Relaxed structures from a DFT study of interstitial La at the 30° Shockley partial in Si (Fd-3m)

They can include metastable forms and reference structures, such as a clean host or a free molecule. Learned potentials proposed many of the starting structures, and made any amorphous part.

The defect in the dipole's cell (LaSi576, charge +2, net moment 1 μB), relaxed in r2SCAN:
577
Lattice="20.5541 -18.8822 0.9265 19.5229 18.8822 -0.7957 0 0 15.3992" pbc="T T T"
Si 11.997 9.024 -0.314
Si 27.567 9.826 -0.269
Si 16.499 5.887 -0.153
Si 25.375 6.679 -0.189
Si 25.361 9.027 -0.19
Si 14.237 9.802 -0.195
Si 14.274 12.169 -0.163
Si 16.546 3.532 -0.092
Si 23.167 5.888 -0.136
Si 18.723 6.667 -0.128
Si 18.709 9.023 -0.136
Si 20.931 9.807 -0.135
Si 20.945 12.163 -0.1
Si 16.514 12.946 -0.102
Si 23.162 12.951 -0.13
Si 23.199 15.307 -0.06
Si 16.583 15.304 -0.015
Si 18.819 16.107 -0.004
Si 12.376 -0.41 0.136
Si 14.547 0.389 0.061
Si 25.729 -2.755 0.234
Si 12.421 -2.778 0.262
Si 28.078 -6.666 0.395
Si 10.289 -6.034 0.434
Si 10.284 -3.725 0.435
Si 30.345 -5.926 0.524
Si 30.423 -3.572 0.509
Si 8.05 -6.725 0.554
Si 5.881 -2.771 0.673
Si 5.954 -0.391 0.852
Si 3.791 0.412 0.946
Si 32.727 -2.847 0.977
Si 39.555 -0.406 1.077
Si 37.364 0.406 1.138
Si 4.067 2.766 1.166
Si 6.334 3.531 1.244
Si 6.377 5.896 1.319
Si 33.129 3.615 1.446
Si 33.009 -0.418 1.472
Si 33.138 5.956 1.483
Si 8.627 6.647 1.518
Si 30.927 2.87 1.646
Si 28.699 6.715 1.599
Si 28.689 9.056 1.625
Si 10.886 9.818 1.593
Si 9.184 -0.624 1.716
Si 10.947 2.695 1.678
Si 13.136 5.878 1.681
Si 26.502 5.9 1.718
Si 15.362 9.026 1.744
Si 24.252 9.804 1.745
Si 24.339 2.748 1.831
Si 13.171 3.515 1.758
Si 26.536 3.546 1.757
Si 19.839 5.882 1.805
Si 15.366 6.665 1.757
Si 22.055 6.667 1.791
Si 22.038 9.02 1.785
Si 17.593 9.806 1.788
Si 17.618 12.164 1.826
Si 24.256 12.152 1.776
Si 19.845 12.953 1.836
Si 28.847 -0.373 1.92
Si 24.467 0.396 1.912
Si 17.674 2.744 1.854
Si 19.89 3.528 1.855
Si 19.9 15.309 1.915
Si 22.122 16.11 1.889
Si 15.591 -0.4 2.034
Si 22.262 -0.402 1.955
Si 11.244 0.369 2.033
Si 17.795 0.392 1.992
Si 17.97 -16.108 2.105
Si 20.197 -15.315 2.085
Si 20.166 -3.537 2.103
Si 15.721 -2.754 2.122
Si 22.381 -2.753 2.105
Si 20.242 -12.958 2.153
Si 15.827 -12.154 2.208
Si 22.473 -12.175 2.168
Si 15.822 -9.805 2.229
Si 22.487 -9.815 2.194
Si 18.038 -9.025 2.191
Si 24.721 -9.037 2.24
Si 18.012 -6.673 2.175
Si 24.707 -6.674 2.213
Si 13.569 -5.905 2.24
Si 20.228 -5.89 2.163
Si 13.524 -3.552 2.188
Si 26.91 -3.526 2.182
Si 11.388 -9.064 2.346
Si 26.944 -5.89 2.294
Si 9.17 -2.883 2.327
Si 29.156 -2.721 2.285
Si 29.202 -9.852 2.402
Si 11.375 -6.726 2.369
Si 30.956 0.625 2.356
Si 31.474 -6.687 2.495
Si 6.944 -5.954 2.499
Si 6.962 -3.616 2.548
Si 33.728 -5.936 2.695
Si 7.257 0.367 2.7
Si 33.867 -3.578 2.87
Si 36.097 -2.779 2.875
Si 2.721 -0.404 2.864
Si 0.531 0.403 2.922
Si 36.352 -0.423 3.083
Si 7.477 2.707 3.152
Si 34.221 0.432 3.282
Si 34.22 2.808 3.336
Si 32.029 6.721 3.426
Si 9.747 3.433 3.535
Si 29.792 3.713 3.532
Si 9.752 5.824 3.477
Si 29.791 6.025 3.532
Si 12 9.017 3.546
Si 11.989 6.64 3.583
Si 27.581 9.812 3.577
Si 14.312 2.737 3.724
Si 27.648 2.784 3.682
Si 16.492 5.884 3.699
Si 23.178 5.886 3.71
Si 18.717 6.666 3.722
Si 25.388 6.678 3.652
Si 18.708 9.023 3.714
Si 25.368 9.028 3.655
Si 14.239 9.797 3.664
Si 20.93 9.809 3.714
Si 14.275 12.162 3.706
Si 20.95 12.166 3.749
Si 23.17 12.956 3.717
Si 27.69 0.421 3.814
Si 21.018 2.744 3.786
Si 16.537 3.527 3.759
Si 23.225 3.532 3.755
Si 16.514 12.944 3.761
Si 23.22 15.312 3.787
Si 18.948 -0.396 3.905
Si 25.521 -0.404 3.874
Si 14.432 0.387 3.941
Si 21.152 0.392 3.877
Si 16.601 15.301 3.87
Si 18.826 16.105 3.869
Si 21.281 -16.112 4.003
Si 23.523 -15.319 4.025
Si 16.842 -3.54 4.046
Si 23.525 -3.541 4.044
Si 19.048 -2.749 4.017
Si 12.221 -0.428 4.043
Si 16.908 -15.297 4.059
Si 23.577 -12.959 4.096
Si 16.926 -12.943 4.117
Si 19.146 -12.164 4.088
Si 19.148 -9.809 4.113
Si 21.372 -9.029 4.115
Si 21.348 -6.674 4.096
Si 16.9 -5.892 4.1
Si 23.575 -5.896 4.122
Si 12.412 -2.774 4.118
Si 25.752 -2.748 4.075
Si 25.82 -12.185 4.16
Si 12.509 -9.83 4.243
Si 25.843 -9.818 4.179
Si 14.714 -9.027 4.163
Si 14.691 -6.678 4.153
Si 28.095 -6.66 4.247
Si 28.085 -9.04 4.297
Si 10.245 -5.913 4.29
Si 10.223 -3.553 4.298
Si 30.37 -3.456 4.287
Si 8.047 -6.724 4.404
Si 30.336 -5.847 4.357
Si 5.922 -2.79 4.516
Si 6.133 -0.428 4.639
Si 32.65 -2.741 4.709
Si 3.925 0.394 4.752
Si 30.945 0.609 4.785
Si 39.525 -0.409 4.98
Si 4.085 2.758 5.006
Si 32.997 -0.413 5.094
Si 37.343 0.405 5.06
Si 6.348 3.521 5.078
Si 6.385 5.89 5.16
Si 33.135 3.631 5.274
Si 33.142 5.966 5.331
Si 30.934 2.879 5.372
Si 8.631 6.646 5.363
Si 10.875 9.839 5.434
Si 10.92 2.681 5.543
Si 13.127 5.865 5.538
Si 28.693 6.725 5.492
Si 28.688 9.062 5.496
Si 13.156 3.498 5.615
Si 26.529 3.556 5.609
Si 19.84 5.884 5.649
Si 26.495 5.909 5.574
Si 15.361 6.655 5.612
Si 22.055 6.668 5.633
Si 15.361 9.017 5.599
Si 22.037 9.02 5.632
Si 17.594 9.799 5.641
Si 24.25 9.806 5.588
Si 24.252 12.152 5.627
Si 28.969 -0.373 5.661
Si 17.676 2.746 5.698
Si 24.335 2.749 5.686
Si 19.89 3.531 5.698
Si 17.623 12.157 5.678
Si 19.85 12.95 5.687
Si 22.139 16.109 5.739
Si 15.623 -0.401 5.836
Si 22.239 -0.402 5.829
Si 17.817 0.394 5.808
Si 24.435 0.396 5.797
Si 19.917 15.306 5.771
Si 20.196 -15.311 5.945
Si 22.388 -2.753 5.949
Si 17.971 -16.107 5.971
Si 20.241 -12.954 6.008
Si 22.471 -12.17 6.022
Si 22.487 -9.811 6.045
Si 18.04 -9.022 6.042
Si 18.011 -6.67 6.028
Si 20.228 -5.89 6.014
Si 13.528 -3.555 6.035
Si 20.171 -3.536 5.95
Si 26.915 -3.515 6.041
Si 15.723 -2.754 5.96
Si 11.086 0.349 5.984
Si 15.831 -12.147 6.055
Si 15.824 -9.8 6.08
Si 24.721 -9.032 6.091
Si 24.712 -6.67 6.063
Si 13.574 -5.907 6.081
Si 26.947 -5.881 6.138
Si 29.154 -2.698 6.121
Si 29.201 -9.853 6.25
Si 11.387 -9.064 6.171
Si 11.378 -6.728 6.169
Si 31.45 -6.659 6.327
Si 9.145 -2.873 6.305
Si 6.939 -5.957 6.353
Si 6.946 -3.621 6.427
Si 33.698 -5.909 6.539
Si 33.751 -3.543 6.646
Si 36.011 -2.768 6.704
Si 2.789 -0.404 6.67
Si 0.599 0.403 6.745
Si 7.09 0.396 6.654
Si 9.141 -0.62 6.961
Si 36.175 -0.405 6.955
Si 7.448 2.726 7.022
Si 33.974 0.428 7.079
Si 34.168 2.791 7.178
Si 9.744 5.831 7.33
Si 32.027 6.728 7.274
Si 9.732 3.443 7.392
Si 29.836 3.565 7.363
Si 29.827 5.923 7.376
Si 11.982 6.649 7.431
Si 11.992 9.03 7.387
Si 27.567 9.827 7.427
Si 27.648 2.78 7.523
Si 16.5 5.885 7.549
Si 25.369 6.692 7.495
Si 25.358 9.035 7.501
Si 14.233 9.807 7.508
Si 14.263 12.175 7.539
Si 27.814 0.432 7.572
Si 14.328 2.734 7.57
Si 21.005 2.744 7.633
Si 16.547 3.53 7.608
Si 23.21 3.538 7.6
Si 23.165 5.89 7.558
Si 18.724 6.666 7.573
Si 18.711 9.021 7.566
Si 20.933 9.806 7.566
Si 20.947 12.161 7.603
Si 16.506 12.949 7.6
Si 23.165 12.95 7.571
Si 23.206 15.305 7.645
Si 25.61 -0.396 7.697
Si 21.098 0.391 7.728
Si 16.565 15.308 7.687
Si 18.808 16.106 7.702
Si 21.297 -16.111 7.85
Si 12.377 -0.411 7.835
Si 18.898 -0.398 7.761
Si 14.549 0.388 7.76
Si 16.87 -15.309 7.909
Si 23.536 -15.32 7.868
Si 23.583 -12.961 7.941
Si 19.136 -12.169 7.939
Si 21.35 -6.674 7.945
Si 16.831 -3.538 7.893
Si 23.52 -3.536 7.893
Si 19.036 -2.75 7.859
Si 25.746 -2.744 7.922
Si 16.913 -12.952 7.967
Si 25.825 -12.192 8.005
Si 19.146 -9.813 7.963
Si 25.844 -9.823 8.027
Si 14.708 -9.029 8.014
Si 21.37 -9.031 7.966
Si 14.68 -6.68 8.005
Si 16.89 -5.891 7.951
Si 23.576 -5.893 7.969
Si 12.421 -2.778 7.962
Si 12.493 -9.81 8.094
Si 28.082 -9.041 8.145
Si 28.085 -6.66 8.096
Si 10.29 -6.034 8.133
Si 10.284 -3.726 8.135
Si 30.325 -3.444 8.139
Si 30.32 -5.837 8.208
Si 8.05 -6.724 8.252
Si 5.886 -2.772 8.376
Si 32.596 -2.727 8.557
Si 5.958 -0.392 8.555
Si 3.795 0.412 8.652
Si 39.555 -0.408 8.786
Si 37.363 0.4 8.844
Si 4.069 2.766 8.868
Si 6.335 3.532 8.945
Si 32.83 -0.388 8.99
Si 6.377 5.896 9.018
Si 33.115 3.622 9.133
Si 33.134 5.959 9.179
Si 8.625 6.648 9.217
Si 30.903 2.899 9.328
Si 28.693 6.727 9.297
Si 28.688 9.064 9.326
Si 10.872 9.84 9.284
Si 9.187 -0.624 9.417
Si 10.948 2.695 9.378
Si 26.51 3.592 9.426
Si 13.136 5.878 9.378
Si 26.488 5.934 9.405
Si 15.36 9.027 9.442
Si 24.253 9.804 9.443
Si 24.327 2.756 9.523
Si 13.172 3.515 9.457
Si 19.84 5.881 9.504
Si 15.367 6.665 9.458
Si 22.056 6.667 9.489
Si 22.04 9.018 9.485
Si 17.592 9.806 9.487
Si 17.615 12.165 9.523
Si 24.258 12.151 9.476
Si 19.843 12.952 9.536
Si 22.232 -0.4 9.643
Si 28.807 -0.373 9.559
Si 24.425 0.401 9.585
Si 17.675 2.743 9.554
Si 19.89 3.528 9.554
Si 19.896 15.308 9.614
Si 22.12 16.108 9.591
Si 15.593 -0.4 9.734
Si 11.247 0.369 9.733
Si 17.797 0.391 9.691
Si 17.968 -16.113 9.806
Si 20.195 -15.316 9.786
Si 20.155 -3.538 9.792
Si 15.722 -2.754 9.82
Si 22.363 -2.751 9.784
Si 20.241 -12.959 9.854
Si 15.824 -12.152 9.906
Si 22.471 -12.177 9.868
Si 15.821 -9.804 9.928
Si 22.484 -9.818 9.894
Si 18.037 -9.025 9.89
Si 24.716 -9.04 9.939
Si 18.009 -6.673 9.873
Si 24.7 -6.678 9.912
Si 13.57 -5.904 9.94
Si 20.225 -5.891 9.86
Si 13.525 -3.551 9.888
Si 26.884 -3.528 9.891
Si 30.873 0.624 9.863
Si 11.388 -9.061 10.048
Si 26.932 -5.891 9.988
Si 9.174 -2.884 10.028
Si 29.104 -2.694 9.979
Si 29.198 -9.852 10.099
Si 11.376 -6.723 10.07
Si 31.445 -6.656 10.171
Si 6.947 -5.957 10.199
Si 6.967 -3.618 10.25
Si 33.695 -5.912 10.382
Si 7.261 0.367 10.402
Si 33.739 -3.545 10.47
Si 36.011 -2.778 10.546
Si 2.721 -0.406 10.568
Si 0.531 0.402 10.625
Si 36.285 -0.424 10.765
Si 34.123 0.407 10.827
Si 7.479 2.708 10.852
Si 34.197 2.783 11.013
Si 32.027 6.72 11.124
Si 9.748 3.434 11.235
Si 29.777 3.73 11.217
Si 9.752 5.825 11.175
Si 29.786 6.038 11.233
Si 11.996 9.023 11.231
Si 27.566 0.516 11.333
Si 27.608 2.857 11.349
Si 11.988 6.644 11.276
Si 27.582 9.812 11.282
Si 14.315 2.736 11.423
Si 16.494 5.883 11.398
Si 23.177 5.888 11.411
Si 18.719 6.665 11.422
Si 25.384 6.686 11.354
Si 18.709 9.022 11.412
Si 25.367 9.033 11.358
Si 14.233 9.807 11.357
Si 20.932 9.808 11.414
Si 14.262 12.176 11.386
Si 20.951 12.164 11.447
Si 23.172 12.953 11.417
Si 21.017 2.744 11.486
Si 16.54 3.525 11.46
Si 23.222 3.535 11.454
Si 16.503 12.948 11.452
Si 16.559 15.306 11.536
Si 23.222 15.31 11.485
Si 18.947 -0.396 11.608
Si 25.452 -0.396 11.551
Si 14.436 0.386 11.642
Si 21.149 0.392 11.58
Si 18.797 16.106 11.553
Si 21.279 -16.113 11.703
Si 23.522 -15.32 11.725
Si 16.842 -3.54 11.745
Si 23.475 -3.544 11.729
Si 19.048 -2.75 11.714
Si 25.681 -2.745 11.744
Si 12.224 -0.428 11.743
Si 16.887 -15.309 11.752
Si 16.916 -12.954 11.813
Si 23.575 -12.961 11.796
Si 19.137 -12.171 11.787
Si 19.141 -9.815 11.812
Si 21.365 -9.035 11.814
Si 21.339 -6.679 11.795
Si 16.9 -5.892 11.8
Si 23.563 -5.9 11.818
Si 12.416 -2.773 11.82
Si 25.818 -12.187 11.86
Si 12.509 -9.83 11.944
Si 25.839 -9.82 11.878
Si 14.713 -9.027 11.863
Si 14.691 -6.678 11.853
Si 28.082 -6.663 11.941
Si 28.081 -9.043 11.995
Si 10.246 -5.913 11.992
Si 10.227 -3.553 12
Si 30.309 -3.447 11.977
Si 8.048 -6.724 12.107
Si 30.32 -5.844 12.06
Si 5.923 -2.791 12.215
Si 6.135 -0.429 12.339
Si 30.84 0.623 12.283
Si 32.609 -2.748 12.408
Si 3.927 0.393 12.451
Si 32.949 -0.386 12.711
Si 39.498 -0.409 12.67
Si 37.306 0.402 12.734
Si 4.086 2.757 12.706
Si 6.348 3.521 12.778
Si 6.385 5.889 12.859
Si 33.116 3.594 12.959
Si 33.131 5.941 13.026
Si 28.724 -0.36 13.13
Si 30.902 2.852 13.056
Si 8.63 6.644 13.061
Si 10.878 9.826 13.129
Si 10.921 2.681 13.243
Si 13.127 5.867 13.232
Si 28.695 6.721 13.2
Si 28.689 9.06 13.202
Si 13.156 3.5 13.312
Si 26.52 3.569 13.308
Si 26.492 5.918 13.278
Si 15.36 6.658 13.308
Si 22.057 6.667 13.337
Si 15.36 9.02 13.29
Si 22.037 9.019 13.333
Si 17.592 9.802 13.336
Si 24.251 9.802 13.294
Si 24.252 12.149 13.33
Si 17.679 2.745 13.4
Si 24.33 2.754 13.389
Si 19.893 3.529 13.402
Si 19.842 5.883 13.351
Si 17.62 12.161 13.369
Si 19.848 12.951 13.381
Si 22.131 16.109 13.429
Si 15.627 -0.401 13.539
Si 22.235 -0.401 13.537
Si 17.821 0.393 13.513
Si 24.431 0.402 13.502
Si 19.906 15.308 13.454
Si 20.187 -15.316 13.641
Si 17.957 -16.112 13.662
Si 20.235 -12.96 13.705
Si 22.465 -12.175 13.721
Si 22.479 -9.817 13.744
Si 18.035 -9.029 13.742
Si 18.007 -6.675 13.729
Si 20.224 -5.893 13.715
Si 13.531 -3.555 13.737
Si 20.161 -3.538 13.654
Si 26.786 -3.541 13.704
Si 15.727 -2.754 13.663
Si 22.375 -2.753 13.652
Si 28.957 -2.69 13.711
Si 11.087 0.349 13.683
Si 15.82 -12.161 13.752
Si 15.818 -9.81 13.779
Si 24.713 -9.041 13.79
Si 24.694 -6.681 13.761
Si 13.575 -5.908 13.782
Si 26.928 -5.9 13.832
Si 29.2 -9.855 13.946
Si 11.388 -9.066 13.873
Si 11.379 -6.729 13.871
Si 31.455 -6.676 14.011
Si 9.145 -2.872 14.005
Si 6.938 -5.958 14.054
Si 6.946 -3.621 14.127
Si 33.698 -5.919 14.236
Si 33.757 -3.55 14.341
Si 36.014 -2.776 14.403
Si 2.782 -0.404 14.362
Si 0.589 0.402 14.432
Si 7.091 0.396 14.353
Si 36.169 -0.415 14.643
Si 9.141 -0.62 14.66
Si 7.448 2.726 14.722
Si 33.964 0.419 14.785
Si 34.159 2.788 14.879
La 30.873 -0.836 15
Si 9.745 5.831 15.029
Si 32.03 6.715 14.973
Si 9.732 3.442 15.091
Si 29.845 3.535 15.074
Si 29.833 5.904 15.08
Si 11.984 6.645 15.128
Si 27.648 2.779 15.217
Si 27.819 0.431 15.255
Si 14.328 2.736 15.269
Si 21.01 2.743 15.339
Si 23.215 3.536 15.309
Si 25.614 -0.41 15.403
Si 21.109 0.389 15.442
Si 21.293 -16.113 15.545
Si 18.906 -0.398 15.469
Si 16.867 -15.316 15.606
Si 23.533 -15.322 15.565
Si 23.582 -12.962 15.639
Si 19.132 -12.174 15.638
Si 21.346 -6.677 15.646
Si 16.834 -3.538 15.598
Si 23.505 -3.539 15.6
Si 19.04 -2.751 15.568
Si 16.907 -12.957 15.665
Si 25.825 -12.194 15.704
Si 19.142 -9.817 15.663
Si 25.842 -9.825 15.726
Si 14.707 -9.033 15.714
Si 21.367 -9.034 15.666
Si 14.68 -6.683 15.705
Si 16.89 -5.892 15.652
Si 23.573 -5.896 15.672
Si 12.494 -9.819 15.793
Si 28.083 -9.047 15.844
